Relaxed crystal structures

ScCo2Ga3 (P6/mmm), relaxed in PBEsol:
{"group": "P6/mmm", "cell": {"a": 8.653, "c": 3.96}, "sites": [["Sc", "1a", 0, 0, 0], ["Sc", "2d", "1/3", "2/3", 0.5], ["Co", "6l", 0.1807, 0.3614, 0], ["Ga", "3f", 0.5, 0, 0], ["Ga", "6k", 0.2935, 0, 0.5]]}
